Relaxed point defects in LiTlZn4Mg2S8 (P-4)

Each is one defect in a periodic cell, named by the atoms that it adds and removes. Nearby atoms may have rearranged, and its site needn't be the most stable one. Unless it was free, the lattice is the bulk crystal's, which may come from another functional.

Li in place of one S atom (Li5Mg8S31Tl4Zn16, charge -1), loosely relaxed in r2SCAN+rVV10:
64
Lattice="11.0154 0 0 0 11.0154 0 0 0 11.0793" pbc="T T T"
Tl 2.269 2.503 0.432
Tl 8.577 8.508 0.461
Li 1.806 10.841 0.578
S 4.059 4.268 1.448
S 6.918 1.27 1.493
S 9.679 4.122 1.523
S 6.818 6.707 1.47
S 3.97 9.76 1.459
S 1.234 6.877 1.582
S 10.672 10.983 1.852
Mg 5.504 2.849 2.74
Mg 10.949 2.417 2.761
Zn 2.73 5.486 2.85
Zn 8.248 5.516 2.815
Mg 5.535 8.238 2.774
Mg 10.967 8.641 2.759
Zn 8.45 0.23 2.902
Zn 3.006 10.677 3.306
S 1.339 4.063 4.111
S 9.652 6.953 4.08
S 7.011 9.734 4.094
S 4.122 1.388 4.2
S 6.911 4.196 4.224
S 4.06 6.886 4.201
S 9.547 1.468 4.52
S 1.404 9.649 4.475
Zn 11.003 5.52 5.408
Zn 5.591 0.016 5.486
Zn 2.708 2.79 5.516
Zn 5.494 5.544 5.486
Zn 8.284 8.269 5.462
Zn 10.986 0.07 5.703
Zn 8.173 2.892 5.685
Zn 2.8 8.192 5.659
S 4.161 4.104 6.783
S 9.674 4.225 6.842
S 1.327 6.862 6.835
S 6.84 6.971 6.772
S 4.225 9.64 6.821
S 1.367 1.477 6.901
S 6.753 1.464 6.868
S 9.644 9.585 6.869
Mg 2.838 0.061 8.246
Zn 0.033 2.913 8.219
Mg 2.723 5.42 8.22
Mg 8.248 5.614 8.245
Zn 10.941 8.149 8.205
Zn 5.612 8.357 8.22
Mg 8.131 11.002 8.197
Zn 5.373 2.738 8.29
S 9.701 1.401 9.427
S 6.751 4.172 9.531
S 4.289 6.833 9.468
S 1.276 4.193 9.644
S 9.716 6.87 9.605
S 1.303 9.643 9.578
S 4.13 1.437 9.698
S 6.814 9.64 9.652
Li 10.312 10.536 10.661
Li 5.497 0.036 11.018
Tl 8.258 2.777 10.999
Tl 2.708 7.955 10.988
Li 5.475 5.472 11.068
Li 10.946 5.509 11.07

Li in place of one S atom (Li5Mg8S31Tl4Zn16, charge +2, atomic moments summing to 0.6 μB), relaxed in r2SCAN+rVV10:
64
Lattice="11.0154 0 0 0 11.0154 0 0 0 11.0793" pbc="T T T"
Tl 2.563 2.589 0.055
S 4.117 4.188 1.438
S 9.65 4.295 1.432
S 6.846 6.813 1.413
S 4.169 9.771 1.427
S 6.883 1.29 1.465
S 1.403 6.76 1.457
S 9.713 9.772 1.477
Li 0.134 0.238 2.741
Mg 5.523 2.795 2.79
Zn 2.828 5.506 2.798
Zn 8.225 5.585 2.764
Mg 0.018 8.177 2.792
Mg 5.553 8.291 2.803
Zn 8.203 11.004 2.806
Zn 3.169 10.689 3.189
Mg 10.411 3.437 3.493
S 9.607 1.304 4.221
S 4.146 1.383 4.242
S 1.496 4.222 4.234
S 6.963 4.197 4.17
S 9.625 6.823 4.196
S 4.133 6.87 4.17
S 1.378 9.72 4.19
S 6.953 9.686 4.214
Zn 5.581 0.019 5.541
Zn 5.554 5.545 5.495
Zn 2.844 8.221 5.539
Zn 8.297 8.26 5.507
Zn 2.774 2.779 5.561
Zn 8.166 2.783 5.572
Zn 0.114 5.612 5.551
Zn 0.018 0.035 5.662
S 9.728 4.103 6.711
S 1.381 1.44 6.846
S 4.225 4.123 6.788
S 6.889 6.946 6.807
S 1.405 6.983 6.849
S 4.212 9.618 6.784
S 9.695 9.6 6.839
S 6.849 1.443 6.855
Mg 8.328 5.518 8.15
Mg 2.844 0.032 8.197
Mg 8.283 0.033 8.2
Zn 0.044 2.832 8.155
Zn 5.501 2.809 8.221
Mg 2.815 5.498 8.205
Zn 0.056 8.307 8.203
Zn 5.558 8.292 8.161
S 9.775 1.432 9.515
S 1.269 4.199 9.526
S 6.823 4.207 9.533
S 4.324 6.869 9.526
S 9.831 6.863 9.536
S 4.284 1.38 9.557
S 1.364 9.677 9.553
S 6.787 9.709 9.564
Li 10.794 10.812 10.756
Tl 8.24 8.196 10.931
Li 5.528 0.067 11.045
Tl 8.243 2.769 11.024
Li 0.056 5.509 11.049
Li 5.483 5.457 11.04
Tl 2.796 8.178 11.01

Li in place of one Tl atom (Li5Mg8S32Tl3Zn16, charge -2), relaxed in r2SCAN+rVV10:
64
Lattice="11.0154 0 0 0 11.0154 0 0 0 11.0793" pbc="T T T"
Li 0.062 0.067 0.036
Li 2.742 2.768 0.01
Li 5.448 5.45 0.044
S 1.435 1.329 1.423
S 4.076 4.178 1.422
S 6.86 1.281 1.513
S 9.661 4.23 1.505
S 1.349 6.791 1.507
S 6.861 6.776 1.492
S 4.152 9.731 1.511
S 9.656 9.76 1.487
Zn 2.69 0.062 2.796
Mg 0.088 2.704 2.789
Mg 5.426 2.814 2.791
Zn 2.818 5.442 2.794
Zn 8.263 0.016 2.862
Zn 8.257 5.488 2.854
Mg 0.012 8.285 2.852
Mg 5.503 8.256 2.862
S 4.095 1.327 4.223
S 9.616 1.343 4.223
S 1.418 4.181 4.232
S 6.911 4.168 4.229
S 4.087 6.843 4.238
S 9.605 6.844 4.222
S 1.423 9.682 4.245
S 6.926 9.682 4.241
Zn 0.014 0.009 5.541
Zn 5.498 0.018 5.544
Zn 2.76 2.754 5.531
Zn 8.264 2.751 5.523
Zn 0.013 5.496 5.538
Zn 5.499 5.503 5.54
Zn 2.761 8.264 5.545
Zn 8.271 8.259 5.531
S 1.335 1.42 6.84
S 6.84 1.435 6.841
S 4.179 4.094 6.843
S 9.68 4.083 6.833
S 1.353 6.912 6.848
S 6.851 6.935 6.846
S 9.674 9.597 6.849
S 4.156 9.624 6.857
Mg 8.233 0.006 8.217
Mg 8.272 5.496 8.216
Zn 0.024 8.257 8.21
Zn 5.495 8.277 8.21
Mg 2.796 0.091 8.297
Zn 5.438 2.697 8.285
Zn 0.071 2.816 8.268
Mg 2.703 5.421 8.283
S 9.746 1.336 9.553
S 1.326 4.077 9.647
S 6.787 4.163 9.578
S 4.249 6.85 9.556
S 9.765 6.852 9.578
S 1.27 9.661 9.578
S 6.751 9.675 9.604
S 4.17 1.442 9.656
Li 5.421 0.078 11.069
Tl 8.273 2.739 11.064
Li 0.06 5.445 11.051
Tl 2.766 8.248 11.071
Tl 8.267 8.257 11.064

Li in place of one Tl atom (Li5Mg8S32Tl3Zn16, charge -1, atomic moments summing to 0.7 μB), loosely relaxed in r2SCAN+rVV10:
64
Lattice="11.0154 0 0 0 11.0154 0 0 0 11.0793" pbc="T T T"
Li 0.093 0.092 0.022
Li 5.422 5.419 0.022
S 6.858 1.278 1.498
S 1.478 1.381 1.481
S 4.033 4.142 1.483
S 9.663 4.236 1.498
S 1.354 6.785 1.505
S 6.842 6.76 1.485
S 4.146 9.743 1.502
S 9.675 9.776 1.48
Zn 2.715 0.035 2.831
Mg 0.053 2.743 2.832
Mg 5.456 2.773 2.828
Zn 2.785 5.472 2.838
Zn 8.257 5.492 2.849
Mg 0.008 8.276 2.849
Zn 8.26 0.013 2.853
Mg 5.502 8.266 2.853
S 4.095 1.316 4.241
S 9.608 1.339 4.223
S 6.918 4.171 4.228
S 4.091 6.847 4.236
S 9.598 6.843 4.219
S 1.419 9.679 4.242
S 6.93 9.682 4.234
S 1.417 4.188 4.254
Zn 0.004 0.002 5.539
Zn 8.262 2.748 5.53
Zn 2.76 2.751 5.538
Zn 0.001 5.509 5.547
Zn 5.51 5.509 5.537
Zn 2.761 8.265 5.547
Zn 8.27 8.26 5.53
Zn 5.51 0.002 5.551
S 1.33 1.415 6.832
S 6.844 1.428 6.845
S 4.185 4.097 6.828
S 9.678 4.084 6.838
S 1.346 6.923 6.849
S 6.854 6.935 6.845
S 9.676 9.595 6.848
S 4.165 9.611 6.859
Mg 8.243 0.001 8.222
Zn 0.06 2.795 8.246
Mg 8.267 5.498 8.222
Zn 0.016 8.26 8.217
Zn 5.502 8.268 8.216
Mg 2.789 0.068 8.27
Zn 5.453 2.712 8.256
Mg 2.719 5.439 8.252
S 9.757 1.34 9.559
S 4.145 1.469 9.62
S 1.33 4.077 9.611
S 6.78 4.156 9.581
S 4.248 6.841 9.562
S 9.767 6.848 9.585
S 1.271 9.667 9.582
S 6.749 9.678 9.606
Li 2.745 2.765 11.032
Li 5.414 0.089 11.055
Tl 8.278 2.743 11.059
Li 0.071 5.442 11.057
Tl 2.765 8.245 11.065
Tl 8.269 8.257 11.062

Mg in place of one S atom (Li4Mg9S31Tl4Zn16, charge +2), loosely relaxed in r2SCAN+rVV10:
64
Lattice="11.0154 0 0 0 11.0154 0 0 0 11.0793" pbc="T T T"
Tl 2.179 2.246 0.475
S 4.001 4.083 1.377
S 6.859 6.809 1.39
S 4.244 9.735 1.387
S 6.879 1.299 1.463
S 9.695 4.248 1.486
S 1.404 6.775 1.456
S 9.77 9.85 1.459
Mg 0.329 0.551 2.461
Mg 5.501 2.84 2.745
Zn 8.252 5.602 2.719
Zn 8.192 0.002 2.796
Zn 2.832 5.457 2.755
Mg 0.041 8.215 2.774
Mg 5.575 8.277 2.81
Zn 3.245 10.782 3.064
Mg 10.242 3.606 3.726
S 4.138 6.845 4.145
S 1.412 9.826 4.079
S 9.682 1.294 4.153
S 4.179 1.412 4.24
S 1.481 4.205 4.217
S 6.977 4.215 4.153
S 9.66 6.829 4.179
S 6.971 9.69 4.215
Zn 5.583 0.027 5.533
Zn 5.538 5.54 5.514
Zn 0.19 5.651 5.544
Zn 2.91 8.198 5.549
Zn 8.311 8.251 5.497
Zn 0.051 0.034 5.65
Zn 2.773 2.796 5.561
Zn 8.07 2.839 5.654
S 9.765 4.089 6.669
S 1.392 1.437 6.838
S 4.221 4.119 6.811
S 6.904 6.941 6.8
S 4.214 9.639 6.786
S 9.723 9.59 6.814
S 6.795 1.457 6.894
S 1.462 6.97 6.871
Mg 8.345 5.497 8.132
Zn 5.544 8.277 8.148
Mg 8.276 0.023 8.154
Mg 2.878 0.082 8.235
Zn 0.085 2.825 8.194
Zn 0.083 8.298 8.187
Zn 5.397 2.791 8.348
Mg 2.787 5.4 8.31
S 9.733 1.43 9.477
S 6.841 4.206 9.536
S 9.855 6.846 9.524
S 4.332 6.851 9.522
S 1.393 9.658 9.524
S 6.782 9.715 9.536
S 4.123 1.459 9.708
S 1.308 4.055 9.656
Li 10.769 10.778 10.629
Tl 8.22 8.173 10.863
Li 5.515 0.115 10.997
Tl 8.26 2.782 11.039
Tl 2.806 8.165 11.004
Li 5.421 5.383 11.055
Li 0.075 5.467 11.054

Mg in place of one S atom (Li4Mg9S31Tl4Zn16, charge +4), loosely relaxed in r2SCAN+rVV10:
64
Lattice="11.0154 0 0 0 11.0154 0 0 0 11.0793" pbc="T T T"
Li 5.492 0.039 0.058
Li 5.616 5.466 0.073
Li 0.022 5.625 0.072
Mg 1.321 9.634 1.264
S 9.576 4.39 1.441
S 3.876 9.85 1.439
S 6.902 1.267 1.482
S 4.075 4.303 1.524
S 6.773 6.905 1.529
S 1.359 6.999 1.537
S 9.792 9.758 1.529
Mg 5.546 2.784 2.788
Zn 8.3 0.086 2.877
Zn 2.728 5.643 2.915
Zn 8.13 5.556 2.853
Mg 5.466 8.43 2.868
Mg 10.769 8.144 3.089
Mg 10.643 3.234 3.192
Zn 3.097 10.805 3.377
S 9.621 1.385 4.243
S 6.882 4.19 4.217
S 4.115 6.937 4.221
S 1.311 9.727 4.187
S 6.96 9.757 4.228
S 4.161 1.452 4.294
S 1.453 4.279 4.28
S 9.458 6.747 4.368
Zn 8.243 2.818 5.533
Zn 5.529 5.567 5.519
Zn 2.791 8.301 5.542
Zn 5.581 0.046 5.584
Zn 10.997 0.111 5.612
Zn 2.746 2.814 5.583
Zn 0.013 5.56 5.635
Zn 8.241 8.341 5.592
S 6.868 1.487 6.823
S 4.206 4.126 6.813
S 6.866 6.957 6.839
S 1.324 7.068 6.835
S 4.173 9.66 6.843
S 1.373 1.459 6.873
S 9.692 4.109 6.851
S 9.69 9.678 6.888
Mg 2.736 5.554 8.044
Zn 5.611 8.368 8.136
Mg 2.762 0.042 8.25
Mg 8.24 0.12 8.209
Zn 0.024 2.808 8.186
Zn 5.574 2.82 8.158
Mg 8.275 5.532 8.217
Zn 11.006 8.328 8.235
S 4.486 6.674 9.389
S 4.329 1.366 9.555
S 9.814 1.421 9.574
S 6.795 4.171 9.594
S 1.242 4.315 9.551
S 9.797 6.896 9.583
S 6.785 9.733 9.619
S 1.4 9.626 9.766
Li 10.262 10.389 10.412
Tl 3.092 3.152 10.663
Tl 3.025 7.83 10.844
Tl 8.202 8.17 11.031
Tl 8.277 2.75 11.055

Mg in place of one S atom (Li4Mg9S31Tl4Zn16, charge +3, atomic moments summing to 0.6 μB), loosely relaxed in r2SCAN+rVV10:
64
Lattice="11.0154 0 0 0 11.0154 0 0 0 11.0793" pbc="T T T"
Tl 2.155 2.28 0.916
S 6.853 1.317 1.419
S 4.017 4.098 1.443
S 9.732 4.247 1.449
S 1.417 6.747 1.418
S 6.852 6.788 1.391
S 4.216 9.788 1.357
S 9.731 9.826 1.47
Mg 0.238 0.444 2.567
Zn 8.289 5.61 2.704
Mg 0.037 8.17 2.744
Zn 8.132 0.002 2.774
Mg 5.546 2.84 2.789
Zn 2.835 5.507 2.795
Mg 5.573 8.309 2.766
Zn 3.231 10.73 3.11
Mg 10.221 3.589 3.704
S 4.152 6.891 4.142
S 1.387 9.786 4.08
S 9.608 1.293 4.175
S 4.181 1.395 4.225
S 1.463 4.209 4.193
S 7.045 4.207 4.161
S 9.668 6.823 4.185
S 6.95 9.689 4.214
Zn 5.577 0.024 5.538
Zn 2.774 2.799 5.507
Zn 0.183 5.639 5.548
Zn 5.587 5.569 5.461
Zn 8.307 8.251 5.484
Zn 2.941 8.184 5.607
Zn 0 11.012 5.639
Zn 8.1 2.828 5.701
S 1.379 1.418 6.744
S 4.237 4.145 6.719
S 9.791 4.09 6.726
S 6.905 6.954 6.798
S 9.704 9.573 6.828
S 4.21 9.666 6.828
S 6.786 1.447 6.92
S 1.456 6.96 6.882
Mg 8.339 5.512 8.135
Mg 8.29 0.025 8.179
Mg 2.794 0.098 8.203
Zn 0.118 2.758 8.15
Mg 2.866 5.439 8.24
Zn 0.079 8.296 8.197
Zn 5.565 8.292 8.155
Zn 5.424 2.869 8.257
S 9.764 1.44 9.488
S 6.831 4.214 9.534
S 9.877 6.82 9.535
S 4.354 6.857 9.525
S 1.384 9.664 9.537
S 3.846 1.774 9.617
S 1.616 3.794 9.586
S 6.776 9.734 9.561
Li 10.748 10.762 10.649
Li 5.422 0.223 10.94
Tl 8.212 8.146 10.863
Tl 8.269 2.793 11.029
Li 0.197 5.368 10.992
Tl 2.82 8.171 10.994
Li 5.413 5.373 11.054

Mg in place of one Li atom (Li3Mg9S32Tl4Zn16, charge +1), relaxed in r2SCAN+rVV10:
64
Lattice="11.0154 0 0 0 11.0154 0 0 0 11.0793" pbc="T T T"
Li 5.505 0.005 0.014
Tl 8.206 2.807 0.033
Li 5.505 5.512 0.01
Li 11.012 5.514 0.012
Tl 2.836 8.18 0.036
Mg 0.005 11.012 0.006
S 1.38 1.315 1.495
S 6.851 1.274 1.502
S 4.154 4.255 1.508
S 9.65 4.261 1.498
S 1.348 6.773 1.503
S 6.845 6.779 1.511
S 9.621 9.716 1.491
S 4.149 9.758 1.498
Zn 8.244 0.027 2.881
Mg 5.503 2.763 2.876
Mg 11.002 2.792 2.874
Zn 2.745 5.509 2.88
Zn 8.252 5.514 2.879
Mg 0.007 8.252 2.877
Mg 5.51 8.283 2.876
Zn 2.759 10.995 2.882
S 4.083 1.332 4.23
S 9.611 1.335 4.222
S 1.418 4.177 4.249
S 6.924 4.177 4.243
S 4.093 6.844 4.229
S 9.597 6.842 4.237
S 1.405 9.688 4.235
S 6.936 9.69 4.243
Zn 0 0.006 5.542
Zn 5.51 0.006 5.534
Zn 2.758 2.753 5.539
Zn 8.269 2.754 5.525
Zn 0 5.511 5.543
Zn 5.508 5.512 5.54
Zn 2.758 8.262 5.523
Zn 8.268 8.263 5.539
S 1.339 1.416 6.849
S 6.848 1.427 6.829
S 4.173 4.091 6.84
S 9.684 4.082 6.84
S 1.336 6.939 6.834
S 6.848 6.932 6.838
S 4.176 9.595 6.828
S 9.679 9.61 6.85
Mg 2.776 0.005 8.195
Zn 0.027 2.772 8.193
Zn 5.515 2.756 8.192
Mg 2.741 5.506 8.198
Mg 8.259 5.5 8.199
Zn 10.997 8.25 8.186
Zn 5.512 8.266 8.192
Mg 8.226 11.002 8.2
S 4.267 1.339 9.567
S 9.72 1.372 9.573
S 1.257 4.165 9.59
S 6.76 4.167 9.578
S 4.262 6.838 9.553
S 9.766 6.842 9.566
S 1.307 9.627 9.586
S 6.754 9.665 9.591
Tl 2.834 2.808 11.019
Tl 8.206 8.182 11.02

Mg in place of one Tl atom (Li4Mg9S32Tl3Zn16, charge -1), relaxed in r2SCAN+rVV10:
64
Lattice="11.0154 0 0 0 11.0154 0 0 0 11.0793" pbc="T T T"
Li 0.033 0.036 0.031
Mg 2.75 2.761 0.001
Li 5.476 5.479 0.037
S 4.099 4.195 1.45
S 1.408 1.318 1.45
S 6.86 1.276 1.505
S 9.659 4.236 1.5
S 1.349 6.786 1.501
S 6.862 6.782 1.501
S 4.151 9.739 1.501
S 9.654 9.755 1.497
Zn 2.723 0.038 2.823
Mg 0.043 2.728 2.822
Mg 5.468 2.793 2.821
Zn 2.782 5.471 2.825
Zn 8.258 0.01 2.866
Zn 8.259 5.497 2.861
Mg 0.007 8.277 2.857
Mg 5.505 8.267 2.864
S 4.097 1.332 4.227
S 9.608 1.339 4.23
S 1.415 4.176 4.236
S 6.918 4.172 4.235
S 4.089 6.84 4.229
S 9.605 6.841 4.228
S 1.422 9.688 4.236
S 6.924 9.685 4.245
Zn 0.011 0.007 5.539
Zn 5.504 0.013 5.545
Zn 2.76 2.753 5.531
Zn 8.265 2.752 5.535
Zn 0.007 5.5 5.54
Zn 5.502 5.507 5.537
Zn 2.761 8.265 5.535
Zn 8.27 8.259 5.531
S 1.34 1.42 6.839
S 6.838 1.431 6.848
S 4.174 4.095 6.838
S 9.685 4.085 6.845
S 1.346 6.922 6.842
S 6.848 6.932 6.838
S 9.679 9.6 6.84
S 4.164 9.613 6.851
Zn 0.045 2.782 8.248
Mg 8.261 5.501 8.214
Zn 0.014 8.264 8.206
Zn 5.504 8.269 8.207
Mg 8.245 11.014 8.214
Mg 2.778 0.047 8.262
Zn 5.466 2.73 8.253
Mg 2.722 5.463 8.25
S 9.751 1.334 9.563
S 4.189 1.413 9.628
S 1.312 4.104 9.626
S 6.779 4.162 9.585
S 4.253 6.849 9.562
S 9.757 6.857 9.569
S 1.265 9.661 9.583
S 6.762 9.667 9.593
Li 5.459 0.042 11.07
Tl 8.272 2.74 11.065
Li 0.026 5.479 11.059
Tl 2.766 8.248 11.067
Tl 8.269 8.256 11.069

Zn in place of one S atom (Li4Mg8S31Tl4Zn17, charge +2), loosely relaxed in r2SCAN+rVV10:
64
Lattice="11.0154 0 0 0 11.0154 0 0 0 11.0793" pbc="T T T"
Tl 8.242 2.799 0.044
Li 5.384 5.376 0.035
Zn 0.37 0.353 0.067
Tl 8.122 8.133 0.11
Tl 2.855 8.192 0.078
Tl 2.289 2.298 0.308
S 3.955 4.049 1.438
S 9.844 9.918 1.357
S 6.908 1.298 1.53
S 9.678 4.337 1.477
S 1.388 6.808 1.536
S 4.199 9.821 1.512
S 6.78 6.735 1.58
Zn 8.358 0.079 2.835
Mg 5.49 2.815 2.822
Zn 2.826 5.479 2.837
Mg 0.057 8.341 2.83
Zn 8.293 5.552 2.932
Mg 5.546 8.34 2.938
Mg 10.817 3.057 3.113
Zn 3.045 10.762 3.201
S 6.934 4.211 4.23
S 4.13 6.858 4.223
S 9.66 6.924 4.235
S 7.043 9.748 4.234
S 4.122 1.397 4.278
S 9.648 1.357 4.285
S 1.485 4.223 4.293
S 1.419 9.695 4.319
Zn 5.592 0.051 5.544
Zn 0.063 0.077 5.633
Zn 2.794 2.807 5.629
Zn 8.262 2.829 5.556
Zn 0.05 5.571 5.569
Zn 5.557 5.562 5.568
Zn 2.845 8.248 5.581
Zn 8.328 8.313 5.579
S 6.796 1.561 6.845
S 9.718 4.136 6.849
S 4.257 9.635 6.841
S 1.395 1.457 6.906
S 4.216 4.167 6.874
S 1.444 6.916 6.89
S 6.915 6.978 6.86
S 9.732 9.674 6.953
Mg 8.191 0.17 8.121
Zn 0.142 8.252 8.144
Mg 2.908 0.092 8.24
Zn 0.105 2.876 8.228
Mg 8.343 5.576 8.243
Zn 5.609 8.333 8.225
Zn 5.447 2.834 8.327
Mg 2.807 5.467 8.354
S 9.823 1.346 9.62
S 6.85 4.22 9.608
S 4.338 6.928 9.599
S 9.814 7.007 9.625
S 6.907 9.733 9.622
S 4.222 1.449 9.686
S 1.307 4.144 9.674
S 1.346 9.758 9.664
Li 9.828 9.751 9.77
Li 5.549 0.103 11.056
Li 0.076 5.564 11.059

Zn in place of one S atom (Li4Mg8S31Tl4Zn17, charge +4), loosely relaxed in r2SCAN+rVV10:
64
Lattice="11.0154 0 0 0 11.0154 0 0 0 11.0793" pbc="T T T"
Li 5.511 0.012 0.034
Li 0.03 5.485 0.009
Li 5.538 5.527 0.025
S 6.863 1.287 1.444
S 9.601 4.307 1.423
S 1.415 6.71 1.425
S 4.093 9.782 1.441
S 4.166 4.207 1.495
S 6.857 6.847 1.474
S 9.683 9.72 1.529
Mg 5.53 2.716 2.838
Zn 2.77 5.509 2.829
Zn 8.217 5.565 2.812
Mg 0.002 8.022 2.787
Mg 5.504 8.324 2.807
Zn 8.057 10.971 2.81
Zn 10.857 10.894 3.031
Zn 3.1 10.689 3.203
Mg 10.529 3.319 3.328
S 9.601 1.295 4.237
S 6.919 4.191 4.177
S 4.14 6.831 4.161
S 9.587 6.793 4.244
S 1.329 9.68 4.224
S 4.105 1.355 4.265
S 1.486 4.203 4.252
S 6.911 9.662 4.255
Zn 5.537 5.524 5.528
Zn 0.071 5.565 5.549
Zn 8.264 8.237 5.529
Zn 5.55 0.011 5.551
Zn 2.776 2.776 5.569
Zn 2.96 8.092 5.646
Zn 8.103 2.931 5.667
Zn 11.01 0.031 5.835
S 6.886 1.413 6.825
S 4.201 4.108 6.821
S 9.74 4.083 6.784
S 6.864 6.927 6.831
S 1.345 7 6.819
S 4.2 9.61 6.821
S 1.393 1.451 6.884
S 9.644 9.579 6.879
Zn 5.572 2.787 8.144
Mg 2.779 5.568 8.137
Zn 0.023 2.767 8.201
Mg 8.293 5.494 8.164
Zn 0.032 8.312 8.221
Zn 5.539 8.262 8.182
Mg 2.786 10.999 8.216
Mg 8.271 0.027 8.252
S 4.354 1.315 9.518
S 1.273 4.222 9.531
S 4.306 6.826 9.545
S 9.845 6.81 9.532
S 9.778 1.405 9.572
S 6.765 4.198 9.555
S 1.317 9.668 9.589
S 6.743 9.701 9.585
Tl 3.119 3.081 10.667
Tl 8.133 8.053 10.807
Li 10.804 10.821 10.853
Tl 8.231 2.775 11.012
Tl 2.784 8.178 10.997

Zn in place of one S atom (Li4Mg8S31Tl4Zn17, charge -2), relaxed in r2SCAN+rVV10:
64
Lattice="11.0154 0 0 0 11.0154 0 0 0 11.0793" pbc="T T T"
Tl 2.306 2.096 0.076
Tl 8.185 2.878 0.189
Tl 2.7 8.334 0.233
S 4.009 4.045 1.406
S 9.871 4.426 1.545
S 6.873 6.787 1.487
S 9.841 9.854 1.507
S 6.747 1.123 1.555
S 1.177 6.558 1.581
S 4.328 10.048 1.61
Zn 0.618 0.455 2.18
Mg 5.453 2.761 2.78
Zn 2.792 5.401 2.76
Zn 8.328 5.559 2.842
Mg 5.557 8.351 2.807
Zn 8.251 0.032 2.858
Mg 0.045 8.18 2.874
Mg 10.984 2.939 3.019
Zn 2.96 10.928 3.161
S 6.938 4.19 4.134
S 4.126 6.852 4.096
S 9.577 1.372 4.248
S 6.987 9.687 4.249
S 1.486 4.207 4.324
S 9.587 6.9 4.286
S 1.439 9.609 4.311
S 4.12 1.432 4.359
Zn 5.539 5.547 5.444
Zn 5.578 0.024 5.543
Zn 8.227 2.825 5.519
Zn 0.027 5.558 5.543
Zn 2.86 8.157 5.548
Zn 0.007 0.036 5.562
Zn 8.266 8.293 5.588
Zn 2.767 2.821 5.656
S 1.331 1.437 6.821
S 6.867 1.482 6.802
S 9.676 4.135 6.777
S 4.226 4.194 6.803
S 1.395 6.918 6.838
S 6.847 6.939 6.805
S 4.233 9.578 6.77
S 9.677 9.649 6.834
Mg 2.843 0.036 8.135
Zn 0.075 8.318 8.145
Mg 8.265 0.092 8.195
Zn 0.013 2.832 8.199
Zn 5.539 2.853 8.205
Mg 8.262 5.526 8.184
Zn 5.509 8.24 8.227
Mg 2.822 5.522 8.294
S 4.336 1.367 9.408
S 1.32 9.724 9.42
S 9.681 1.486 9.509
S 1.332 4.131 9.494
S 6.755 4.279 9.525
S 9.817 6.879 9.478
S 6.816 9.686 9.53
S 4.264 6.923 9.592
Li 10.75 10.833 10.598
Li 5.518 0.085 10.927
Li 0.087 5.476 10.901
Tl 8.291 8.226 11.01
Li 5.367 5.435 11.075

Zn in place of one S atom (Li4Mg8S31Tl4Zn17, charge +3, atomic moments summing to 0.5 μB), relaxed in r2SCAN+rVV10:
64
Lattice="11.0154 0 0 0 11.0154 0 0 0 11.0793" pbc="T T T"
Tl 2.58 2.589 0.07
S 4.119 4.172 1.446
S 9.613 4.31 1.414
S 1.427 6.716 1.44
S 6.835 6.802 1.446
S 4.136 9.767 1.426
S 6.859 1.303 1.453
S 9.709 9.752 1.495
Mg 5.506 2.78 2.809
Zn 2.833 5.481 2.809
Zn 8.227 5.563 2.804
Mg 0.016 8.058 2.776
Mg 5.527 8.306 2.801
Zn 8.085 10.985 2.792
Zn 10.936 10.962 2.944
Zn 3.126 10.73 3.148
Mg 10.582 3.303 3.287
S 9.629 1.294 4.208
S 6.928 4.201 4.181
S 4.145 6.847 4.166
S 9.603 6.811 4.225
S 1.353 9.71 4.19
S 6.925 9.676 4.238
S 4.121 1.374 4.251
S 1.499 4.219 4.252
Zn 5.561 0.031 5.544
Zn 5.543 5.539 5.528
Zn 0.082 5.573 5.546
Zn 8.276 8.248 5.516
Zn 2.777 2.778 5.573
Zn 8.085 2.929 5.681
Zn 2.956 8.077 5.665
Zn 0.017 0.031 5.803
S 4.213 4.117 6.807
S 9.734 4.09 6.762
S 6.88 6.945 6.827
S 4.196 9.626 6.796
S 6.852 1.437 6.86
S 1.392 1.451 6.881
S 1.378 6.955 6.861
S 9.665 9.58 6.864
Mg 2.83 0.021 8.232
Mg 8.273 0.027 8.228
Zn 0.03 2.806 8.206
Zn 5.487 2.8 8.235
Mg 2.798 5.472 8.233
Mg 8.32 5.508 8.157
Zn 0.049 8.306 8.216
Zn 5.537 8.293 8.161
S 9.774 1.398 9.547
S 6.805 4.209 9.536
S 9.84 6.838 9.541
S 4.321 6.859 9.526
S 4.279 1.37 9.575
S 1.261 4.175 9.561
S 1.333 9.674 9.571
S 6.751 9.714 9.576
Tl 8.116 8.061 10.811
Li 10.906 10.911 10.866
Tl 8.232 2.768 10.998
Tl 2.788 8.171 10.992
Li 5.498 0.058 11.071
Li 5.467 5.448 11.05
Li 0.049 5.49 11.062
